Relaxed structures: P2/c Lu2WO6(001) on C2/m SrBi2O4(100)

2 cells of Lu2WO6(001) on 3 of SrBi2O4(100), with [100] along [011]; the film is strained by +1.7% and −0.6% in the plane and −0.4% along its normal. The learned potential PET-MAD placed the film on the substrate, for up to three pairs of terminations. DFT then relaxed up to 6 Å on each side of the interface, with the rest of the substrate held and the rest of the film rigid, and the same atoms of each slab alone.

The interface (24 Bi, 32 Lu, 144 O, 12 Sr and 16 W atoms), relaxed in r2SCAN+rVV10:
228
Lattice="4.3374 6.0357 0 -8.6748 6.0357 0 0 0 53.76" pbc="T T F"
Bi -2.168 3.102 6.847
Bi 2.169 3.102 6.847
Bi -2.168 9.137 6.847
O -4.334 3.734 7.145
O 0.003 3.734 7.145
O -4.334 9.77 7.145
O -6.504 5.21 7.191
O -2.167 5.21 7.191
O 2.171 5.21 7.191
Bi -4.338 5.894 7.273
Bi -0.001 5.894 7.273
Bi -4.338 11.93 7.273
O -2.166 2.382 8.742
O -6.504 8.418 8.742
O -2.166 8.418 8.742
O -4.337 5.843 9.286
O 0.001 5.843 9.286
O -4.337 11.879 9.286
Sr -4.336 3.428 9.906
Sr 0.001 3.428 9.906
Sr -4.336 9.464 9.906
Sr -6.505 6.593 10.428
Sr -2.167 6.593 10.428
Sr 2.17 6.593 10.428
O -2.169 4.189 11.056
O 2.169 4.189 11.056
O -2.169 10.224 11.056
O 0 1.597 11.595
O -4.337 7.633 11.595
O 0 7.633 11.595
Bi -2.169 4.112 13.07
Bi 2.169 4.112 13.07
Bi -2.169 10.148 13.07
O -4.337 4.797 13.217
O 0 4.797 13.217
O -6.506 6.28 13.223
O -2.169 6.28 13.223
O 2.169 6.28 13.223
O -4.337 10.832 13.217
Bi 0 0.891 13.51
Bi -4.337 6.927 13.51
Bi 0 6.927 13.51
Bi -4.337 3.786 16.398
Bi 0 3.786 16.398
Bi -4.337 9.822 16.398
O -2.169 4.433 16.685
O 2.169 4.433 16.685
O -4.337 5.916 16.691
O 0 5.916 16.691
O -2.169 10.468 16.685
O -4.337 11.951 16.691
Bi -6.506 6.6 16.837
Bi -2.169 6.6 16.837
Bi 2.169 6.6 16.837
O -4.337 3.08 18.312
O 0 3.08 18.312
O -4.337 9.115 18.312
O -6.556 6.464 18.835
O 2.165 6.55 18.848
O -2.114 6.524 18.858
Sr 2.128 4.118 19.502
Sr -2.184 10.103 19.453
Sr -2.074 4.155 19.603
Sr -4.397 7.192 19.836
Sr -0.019 1.168 20.006
Sr 0.068 7.356 20.056
O -4.295 4.78 20.415
O -4.428 10.795 20.635
O 0.397 5.141 21.047
O -6.598 8.282 21.048
O -1.957 8.445 21.297
O -2.267 2.254 21.414
O -4.355 6.915 22.295
Bi -4.341 4.658 22.425
O -6.468 5.386 22.398
O -2.086 5.555 22.388
O 0.003 0.798 22.607
Bi -4.176 10.763 22.625
Bi -6.451 7.51 22.918
Bi -0.009 4.988 23.041
Bi -2.454 7.509 23.029
Bi -1.908 1.637 23.387
O 2.287 5.431 23.833
O -0.022 7.11 23.782
O 0.44 2.667 24.686
O -3.843 5.77 24.703
O -3.047 3.059 25.65
O -7.345 6.119 25.577
Lu -0.742 7.966 25.676
Lu 2.897 4.922 25.885
W 0.841 1.748 26.148
O -5.277 3.993 26.102
W -3.419 4.857 26.138
O -1.687 5.724 26.065
O -6.106 8.765 26.101
O -0.977 0.967 26.215
O -4.301 5.963 27.439
O -4.398 10.372 27.391
O -0.008 2.938 27.49
Lu -6.63 4.922 27.474
O 0.013 7.309 27.459
Lu -2.257 2.01 27.605
O 1.867 5.365 27.732
Lu -0.47 5.104 27.812
Lu -4.792 8.127 27.756
O -2.408 8.452 27.762
O -2.495 4.119 27.942
O -6.85 7.08 27.921
W 3.25 5.042 29.133
W -1.103 8.086 29.121
O -1.142 1.004 29.193
O -5.48 4.073 29.19
O -1.647 6.328 29.185
O -5.976 9.322 29.172
Lu 0.768 2.152 29.46
Lu -3.592 5.179 29.476
O 0.709 8.221 29.59
O -3.644 11.165 29.577
O 0.147 4.278 29.793
O -4.221 7.298 29.776
O 2.66 5.219 30.886
O -1.677 8.237 30.886
O -2.291 4.338 31.033
O -6.629 7.356 31.033
Lu 1.977 7.325 31.156
Lu -2.36 10.342 31.156
O -0.498 2.427 31.422
O -4.835 5.445 31.422
W -0.498 4.459 31.514
O 0.05 6.214 31.507
W -4.836 7.477 31.514
O -4.287 9.232 31.507
O -3.39 2.406 32.74
O -7.727 5.424 32.74
O 0.871 3.985 32.794
O -3.467 7.003 32.794
Lu 0.755 1.545 32.994
Lu 3.148 4.384 32.994
Lu -3.582 4.563 32.994
Lu -1.189 7.401 32.994
O -1.457 5.073 33.24
O 2.76 6.612 33.191
O -5.795 8.091 33.24
O -1.577 9.63 33.191
W -2.48 1.732 34.459
W -6.817 4.75 34.459
O 0.408 6.637 34.465
O -3.929 9.655 34.465
O -0.571 2.389 34.556
O -4.908 5.406 34.556
Lu -0.028 4.501 34.827
Lu -4.366 7.519 34.827
O -2.96 3.47 34.938
O -7.297 6.488 34.938
O 2.204 4.536 35.092
O -2.133 7.553 35.092
O 2.175 7.297 36.229
O -2.162 10.315 36.229
O -1.333 5.343 36.385
O -5.671 8.361 36.385
Lu 0.072 1.296 36.497
Lu -4.266 4.314 36.497
O 0.619 3.404 36.769
O -3.719 6.422 36.769
W 2.524 4.065 36.863
W -1.813 7.083 36.863
O -0.364 8.214 36.859
O -4.702 11.232 36.859
O -2.835 3.739 38.082
O 1.621 5.221 38.131
O -7.172 6.757 38.082
O -2.716 8.239 38.131
Lu -0.709 4.252 38.327
Lu -5.047 7.27 38.327
Lu 1.237 7.449 38.328
Lu -3.1 10.467 38.328
O -0.828 1.811 38.526
O -5.165 4.828 38.526
O -0.904 6.409 38.577
O -5.241 9.427 38.577
W 0.546 1.338 39.806
W -3.791 4.356 39.806
O -0.005 8.636 39.811
O -4.343 11.654 39.811
O 0.547 3.368 39.896
O -3.79 6.386 39.896
Lu 2.408 4.507 40.164
Lu -1.929 7.524 40.164
O -1.997 4.474 40.283
O -6.335 7.492 40.283
O 1.73 6.613 40.438
O -2.607 9.63 40.438
O -0.079 1.525 41.547
O -4.417 4.543 41.547
O -0.642 6.601 41.708
O -4.979 9.619 41.708
Lu -0.727 3.671 41.91
Lu -5.065 6.689 41.91
O -2.663 2.499 42.132
O -7 5.517 42.132
O 1.208 4.763 42.15
W 1.128 6.786 42.168
O -3.129 7.781 42.15
W -3.209 9.804 42.168
O -1.829 4.731 43.439
O -6.166 7.749 43.439
Lu -3.797 3.754 43.599
O 2.362 6.465 43.647
Lu -8.134 6.772 43.599
O -1.975 9.482 43.647
Lu 2.292 3.808 43.837
Lu -2.045 6.826 43.837
O 0.014 7.579 43.837
O -4.323 10.597 43.837
O 0.013 2.869 44.001
O -4.324 5.887 44.001
O -2.53 3.02 45.316
O 1.121 4.735 45.327
O -6.867 6.038 45.316
O -3.217 7.753 45.327
W -0.798 3.995 45.392
Lu 1.091 6.842 45.395
W -5.136 7.012 45.392
Lu -3.247 9.86 45.395
O -1.047 5.822 45.727
O -5.385 8.84 45.727
O -0.482 3.21 46.873
O -4.819 6.228 46.873

The strained slab of P2/c Lu2WO6(001) alone (32 Lu, 96 O and 16 W atoms), relaxed in r2SCAN+rVV10:
144
Lattice="4.3374 6.0357 0 -8.6748 6.0357 0 0 0 35.84" pbc="T T F"
O 0.544 2.507 6.731
O -3.793 5.524 6.731
O -3.231 2.97 7.927
O -7.568 5.988 7.927
W 0.856 1.786 8.247
W -3.482 4.804 8.247
Lu 3.309 4.994 8.224
Lu -1.028 8.012 8.224
O -1.052 1.038 8.345
O -5.389 4.056 8.345
O -1.763 5.795 8.326
O -6.101 8.813 8.326
O 0.034 2.937 9.616
O -4.303 5.955 9.616
Lu -2.249 1.988 9.786
Lu -6.587 5.006 9.786
O 0.04 7.246 9.755
O -4.297 10.263 9.755
O 2.028 5.346 9.948
O -2.309 8.364 9.948
Lu -0.503 5.058 10.019
Lu -4.841 8.076 10.019
O -2.457 4.082 10.179
O -6.794 7.099 10.179
O -1.142 1.014 11.446
O -5.479 4.032 11.446
W 3.271 5.029 11.418
W -1.067 8.047 11.418
O -1.633 6.298 11.458
O -5.97 9.316 11.458
Lu 0.776 2.132 11.684
Lu -3.562 5.15 11.684
O 0.714 8.211 11.872
O -3.623 11.229 11.872
O 0.137 4.262 12.03
O -4.2 7.28 12.03
O 2.667 5.208 13.145
O -1.67 8.226 13.145
O -2.284 4.328 13.293
O -6.622 7.346 13.293
Lu 1.984 7.314 13.416
Lu -2.353 10.332 13.416
O -0.491 2.417 13.682
O -4.828 5.435 13.682
W -0.491 4.448 13.774
O 0.057 6.204 13.767
W -4.829 7.466 13.774
O -4.28 9.221 13.767
O -3.383 2.395 15
O -7.72 5.413 15
O 0.878 3.974 15.054
O -3.46 6.992 15.054
Lu 0.762 1.534 15.254
Lu -3.575 4.552 15.254
Lu -1.182 7.391 15.254
Lu -5.519 10.409 15.254
O -1.45 5.062 15.5
O 2.767 6.602 15.451
O -5.788 8.08 15.5
O -1.57 9.62 15.451
W -2.473 1.722 16.718
W -6.81 4.739 16.718
O 0.415 6.626 16.725
O -3.922 9.644 16.725
O -0.564 2.378 16.816
O -4.902 5.396 16.816
Lu -0.021 4.49 17.087
Lu -4.359 7.508 17.087
O -2.953 3.459 17.198
O -7.291 6.477 17.198
O 2.211 4.525 17.352
O -2.126 7.543 17.352
O 2.182 7.287 18.489
O -2.155 10.305 18.489
O -1.326 5.333 18.645
O -5.664 8.351 18.645
Lu 0.079 1.286 18.757
Lu -4.259 4.303 18.757
O 0.626 3.393 19.029
O -3.712 6.411 19.029
W 2.531 4.054 19.123
W -1.806 7.072 19.123
O -0.357 8.203 19.118
O -4.695 11.221 19.118
O -2.828 3.729 20.342
O -7.165 6.746 20.342
O 1.628 5.211 20.391
O -2.709 8.229 20.391
Lu -0.702 4.241 20.587
Lu -5.04 7.259 20.587
Lu 1.244 7.439 20.588
Lu -3.093 10.457 20.588
O -0.821 1.8 20.786
O -5.158 4.818 20.786
O -0.897 6.399 20.837
O -5.234 9.417 20.837
W 0.553 1.327 22.066
W -3.784 4.345 22.066
O 0.001 8.625 22.071
O -4.336 11.643 22.071
O 0.554 3.357 22.156
O -3.783 6.375 22.156
Lu 2.415 4.496 22.424
Lu -1.922 7.514 22.424
O -1.99 4.463 22.543
O -6.328 7.481 22.543
O 1.737 6.602 22.698
O -2.6 9.62 22.698
O -0.072 1.514 23.806
O -4.41 4.532 23.806
O -0.635 6.591 23.968
O -4.972 9.609 23.968
Lu -0.721 3.66 24.17
Lu -5.058 6.678 24.17
O -2.656 2.489 24.392
O 1.215 4.753 24.41
O -6.993 5.507 24.392
W 1.135 6.776 24.428
O -3.122 7.77 24.41
W -3.202 9.793 24.428
O -1.822 4.721 25.699
O -6.159 7.738 25.699
Lu -3.79 3.743 25.859
O 2.369 6.454 25.907
Lu -8.127 6.761 25.859
O -1.968 9.472 25.907
Lu 2.299 3.798 26.097
Lu -2.038 6.816 26.097
O 0.021 7.569 26.097
O -4.316 10.586 26.097
O 0.02 2.858 26.261
O -4.317 5.876 26.261
O -2.523 3.01 27.576
O 1.128 4.724 27.587
O -6.861 6.028 27.576
O -3.21 7.742 27.587
W -0.791 3.984 27.652
Lu 1.098 6.831 27.655
W -5.129 7.002 27.652
Lu -3.24 9.849 27.655
O -1.04 5.811 27.987
O -5.378 8.829 27.987
O -0.475 3.2 29.133
O -4.812 6.217 29.133

The interface (24 Bi, 32 Lu, 144 O, 12 Sr and 16 W atoms), relaxed in r2SCAN+rVV10:
228
Lattice="4.3374 6.0357 0 -8.6748 6.0357 0 0 0 53.76" pbc="T T F"
Bi -2.168 3.102 7.296
Bi 2.169 3.102 7.296
Bi -2.168 9.137 7.296
O -4.334 3.734 7.594
O 0.003 3.734 7.594
O -6.504 5.21 7.64
O -2.167 5.21 7.64
O 2.171 5.21 7.64
O -4.334 9.77 7.594
Bi -4.338 5.894 7.722
Bi -0.001 5.894 7.722
Bi -4.338 11.93 7.722
O -2.166 2.382 9.191
O -6.504 8.418 9.191
O -2.166 8.418 9.191
O -4.337 5.843 9.735
O 0.001 5.843 9.735
O -4.337 11.879 9.735
Sr -4.336 3.428 10.355
Sr 0.001 3.428 10.355
Sr -4.336 9.464 10.355
Sr -6.505 6.593 10.876
Sr -2.167 6.593 10.876
Sr 2.17 6.593 10.876
O -2.169 4.189 11.505
O 2.169 4.189 11.505
O -2.169 10.224 11.505
O 0 1.597 12.044
O -4.337 7.633 12.044
O 0 7.633 12.044
Bi -2.169 4.112 13.519
Bi 2.169 4.112 13.519
Bi -2.169 10.148 13.519
O -4.337 4.797 13.666
O 0 4.797 13.666
O -6.506 6.28 13.672
O -2.169 6.28 13.672
O 2.169 6.28 13.672
O -4.337 10.832 13.666
Bi 0 0.891 13.959
Bi -4.337 6.927 13.959
Bi 0 6.927 13.959
Bi -4.337 3.786 16.847
Bi 0 3.786 16.847
Bi -4.337 9.822 16.847
O -2.169 4.433 17.134
O 2.169 4.433 17.134
O -4.337 5.916 17.14
O 0 5.916 17.14
O -2.169 10.468 17.134
O -4.337 11.951 17.14
Bi -6.506 6.6 17.286
Bi -2.169 6.6 17.286
Bi 2.169 6.6 17.286
O -4.337 3.08 18.761
O 0 3.08 18.761
O -4.337 9.115 18.761
O -2.175 6.485 19.288
O 2.197 6.515 19.305
O -6.528 6.551 19.295
Sr -2.164 4.095 19.911
Sr -2.216 10.166 19.921
Sr 2.225 4.115 20.007
Sr -4.346 7.213 20.401
Sr -0.019 7.251 20.386
Sr 0.015 1.296 20.489
O -4.405 4.801 20.988
O 0.061 4.825 20.97
O -4.194 11.09 21.391
O -2.185 8.325 21.499
O -2.063 2.341 21.747
O -6.68 8.259 21.779
O -2.146 5.466 22.859
O -4.346 6.891 22.941
Bi -4.198 4.73 22.994
Bi -0.014 4.74 22.973
O -0.036 6.95 22.983
O 2.162 5.536 23.192
Bi -2.188 7.557 23.365
Bi -4.392 10.937 23.416
Bi 1.932 7.614 23.607
Bi -6.295 7.632 23.734
O -6.362 5.407 23.946
O -0.035 0.969 24.064
O -4.116 7.167 25.693
O 0.154 3.658 26.04
Lu -5.748 4.929 26.029
O 0.408 6.443 26.013
Lu -0.294 1.471 26.237
O -3.671 4.559 26.159
O -3.637 9.863 26.243
O -6.938 7.011 26.322
O -1.422 8.676 26.41
O 2.885 5.571 26.478
W 1.126 4.999 26.795
W -3.183 8.145 26.792
O -2.173 2.171 27.675
Lu -2.415 4.483 27.75
O -2.366 6.751 27.875
Lu -0.039 7.814 27.932
O 2.027 3.695 28.034
O -6.566 5.115 28.007
Lu -4.463 10.741 28.161
O 0.239 5.56 28.331
Lu -6.408 7.49 28.314
O -4.26 8.479 28.327
O 0.081 1.01 28.386
O -4.208 3.926 28.64
W -1.361 1.597 29.603
O -0.774 3.301 29.554
W -5.701 4.49 29.637
O -5.1 6.277 29.626
O 2.938 5.59 29.709
O -1.424 8.516 29.659
Lu 1.128 4.396 30.007
Lu -3.199 7.353 30.006
O 1.16 7.599 29.952
O -3.227 10.436 30.096
O -2.544 5.318 30.279
O -6.968 8.333 30.295
O -0.796 1.365 31.384
O -5.133 4.383 31.384
O -0.182 5.264 31.531
O -4.519 8.281 31.531
Lu -0.113 8.313 31.654
Lu -4.45 11.331 31.654
O 2.362 4.157 31.921
O -1.975 7.175 31.921
O -2.523 3.388 32.005
W -1.975 5.143 32.013
O -6.86 6.406 32.005
W -6.312 8.161 32.013
O 0.917 7.196 33.239
O -3.42 10.214 33.239
O 0.994 2.599 33.292
O -3.344 5.617 33.292
Lu -1.284 2.201 33.492
Lu 1.109 5.039 33.492
Lu -5.621 5.218 33.492
Lu -3.228 8.057 33.492
O -1.016 4.529 33.739
O 3.442 6.008 33.689
O -5.353 7.547 33.739
O -0.896 9.025 33.689
O -2.881 2.965 34.964
O -7.218 5.983 34.964
W 0.007 7.87 34.957
W -4.33 10.888 34.957
O 2.435 4.196 35.055
O -1.902 7.213 35.055
Lu -2.445 5.101 35.325
Lu -6.782 8.119 35.325
O 0.487 6.132 35.436
O -3.85 9.15 35.436
O -0.34 2.049 35.59
O -4.677 5.066 35.59
O -0.311 8.34 36.727
O -4.648 11.358 36.727
O -1.14 4.259 36.883
O -5.477 7.276 36.883
Lu 1.792 5.288 36.995
Lu -2.545 8.306 36.995
O 1.246 3.18 37.267
O -3.092 6.198 37.267
W -0.66 2.519 37.362
W -4.997 5.537 37.362
O 2.229 7.424 37.357
O -2.109 10.442 37.357
O 0.243 1.363 38.629
O -4.094 4.381 38.629
O 0.362 5.863 38.58
O -3.976 8.881 38.58
Lu -1.764 5.35 38.825
Lu 0.627 8.188 38.827
Lu -6.101 8.368 38.825
Lu -3.71 11.206 38.827
O 2.692 4.774 39.024
O -1.646 7.791 39.024
O -1.569 3.193 39.075
O -5.907 6.21 39.075
W 1.318 5.246 40.304
O 1.87 7.002 40.309
W -3.019 8.264 40.304
O -2.468 10.02 40.309
O 1.317 3.216 40.395
O -3.02 6.234 40.395
Lu -0.544 2.078 40.663
Lu -4.881 5.095 40.663
O -0.476 5.128 40.781
O -4.813 8.146 40.781
O -4.203 2.989 40.936
O -8.541 6.007 40.936
O 1.917 5.088 42.041
O -2.42 8.106 42.041
O -1.784 2.907 42.301
O -6.122 5.925 42.301
Lu -1.8 6.02 42.346
Lu -6.138 9.038 42.346
O 0.716 1.802 42.647
O -3.622 4.82 42.647
W -3.603 2.818 42.695
W -7.941 5.836 42.695
O 0.128 7.117 42.717
O -4.209 10.135 42.717
O 3.632 6.344 43.931
O -0.705 9.362 43.931
O -0.787 4.928 44.029
O -5.124 7.946 44.029
Lu 1.462 5.914 44.233
Lu -2.875 8.932 44.233
Lu -0.565 2.647 44.349
Lu -4.903 5.664 44.349
O 1.643 3.625 44.362
O -2.694 6.643 44.362
O -2.804 2.26 44.464
O -7.142 5.278 44.464
W -1.782 5.361 45.604
W -6.119 8.379 45.604
O 0.787 1.77 45.967
O -3.551 4.787 45.967
Lu -0.112 8.758 45.986
Lu -4.449 11.776 45.986
O 2.273 6.175 46.11
O -2.064 9.192 46.11
O -1.147 3.815 46.233
O -5.484 6.832 46.233
O -0.811 6.612 46.412
O -5.148 9.63 46.412

The strained slab of P2/c Lu2WO6(001) alone (32 Lu, 96 O and 16 W atoms), relaxed in r2SCAN+rVV10:
144
Lattice="4.3374 6.0357 0 -8.6748 6.0357 0 0 0 33.6" pbc="T T F"
O 0.117 3.782 6.657
O -4.22 6.8 6.657
O 0.48 6.572 6.797
O -3.857 9.59 6.797
O -2.942 4.256 6.901
O -7.279 7.274 6.901
Lu -0.54 1.633 7.018
Lu -4.877 4.651 7.018
O 2.901 5.617 7.081
O -1.436 8.634 7.081
W 1.126 5.033 7.43
W -3.211 8.051 7.43
O -2.185 2.117 8.516
O -6.522 5.135 8.516
O 2.051 3.74 8.65
O -2.287 6.758 8.65
Lu -0.079 7.751 8.648
Lu -4.417 10.769 8.648
Lu -2.111 4.48 8.76
Lu -6.448 7.498 8.76
O 0.069 1.022 9.048
O -4.269 4.04 9.048
O 0.166 5.484 9.003
O -4.172 8.502 9.003
O -0.754 3.277 10.234
O -5.092 6.295 10.234
W -1.381 1.534 10.272
W -5.718 4.552 10.272
O 2.967 5.577 10.332
O -1.37 8.594 10.332
Lu 1.16 4.359 10.644
Lu -3.178 7.377 10.644
O 1.132 7.518 10.673
O -3.206 10.535 10.673
O -2.566 5.3 10.921
O -6.904 8.318 10.921
O -0.782 1.368 12.029
O -5.12 4.386 12.029
O -0.168 5.267 12.176
O -4.506 8.284 12.176
Lu -0.099 8.316 12.299
Lu -4.437 11.334 12.299
O 2.375 4.16 12.566
O -1.962 7.178 12.566
O -2.51 3.391 12.65
W -1.962 5.146 12.657
O -6.847 6.409 12.65
W -6.299 8.164 12.657
O 1.007 2.602 13.937
O -3.33 5.62 13.937
O 0.93 7.199 13.883
O -3.407 10.217 13.883
Lu -1.271 2.204 14.137
Lu 1.122 5.042 14.137
Lu -5.608 5.221 14.137
Lu -3.215 8.06 14.137
O 3.455 6.011 14.334
O -0.882 9.028 14.334
O -1.002 4.532 14.383
O -5.34 7.55 14.383
O -2.868 2.968 15.609
O -7.205 5.986 15.609
W 0.02 7.873 15.602
W -4.317 10.891 15.602
O 2.449 4.199 15.699
O -1.889 7.216 15.699
Lu -2.432 5.104 15.97
Lu -6.769 8.122 15.97
O 0.5 6.135 16.081
O -3.837 9.153 16.081
O -0.327 2.052 16.235
O -4.664 5.069 16.235
O -0.298 8.343 17.372
O -4.635 11.361 17.372
O -1.126 4.262 17.528
O -5.464 7.279 17.528
Lu 1.806 5.291 17.64
Lu -2.532 8.309 17.64
O 1.259 3.183 17.912
O -3.079 6.201 17.912
W -0.647 2.522 18.006
W -4.984 5.54 18.006
O 2.242 7.427 18.002
O -2.096 10.445 18.002
O 0.375 5.866 19.225
O -3.962 8.884 19.225
O 0.257 1.366 19.274
O -4.081 4.384 19.274
Lu -1.751 5.353 19.47
Lu 0.64 8.191 19.471
Lu -6.088 8.371 19.47
Lu -3.697 11.209 19.471
O -1.556 3.196 19.72
O 2.705 4.777 19.669
O -5.893 6.213 19.72
O -1.632 7.794 19.669
W 1.332 5.249 20.949
W -3.006 8.267 20.949
O 1.33 3.219 21.039
O -3.007 6.237 21.039
O 1.883 7.005 20.954
O -2.454 10.023 20.954
Lu -0.531 2.08 21.307
Lu -4.868 5.098 21.307
O -0.462 5.131 21.426
O -4.8 8.149 21.426
O -4.19 2.992 21.581
O -8.527 6.01 21.581
O 1.931 5.091 22.686
O -2.407 8.109 22.686
O -1.771 2.91 22.946
O -6.108 5.928 22.946
Lu -1.787 6.023 22.991
Lu -6.125 9.041 22.991
O 0.729 1.805 23.292
W -3.59 2.821 23.34
O -3.608 4.823 23.292
W -7.927 5.839 23.34
O 0.142 7.12 23.361
O -4.196 10.138 23.361
O 3.646 6.347 24.576
O -0.692 9.365 24.576
O -0.774 4.931 24.674
O -5.111 7.949 24.674
Lu 1.476 5.917 24.878
Lu -2.862 8.935 24.878
Lu -0.552 2.65 24.994
O 1.656 3.628 25.007
Lu -4.889 5.667 24.994
O -2.681 6.646 25.007
O -2.791 2.264 25.109
O -7.129 5.281 25.109
W -1.768 5.364 26.248
W -6.106 8.382 26.248
O 0.8 1.773 26.612
O -3.538 4.79 26.612
Lu -0.098 8.761 26.631
Lu -4.436 11.779 26.631
O 2.287 6.178 26.755
O -2.051 9.195 26.755
O -1.134 3.818 26.878
O -5.471 6.835 26.878
O -0.798 6.615 27.057
O -5.135 9.633 27.057
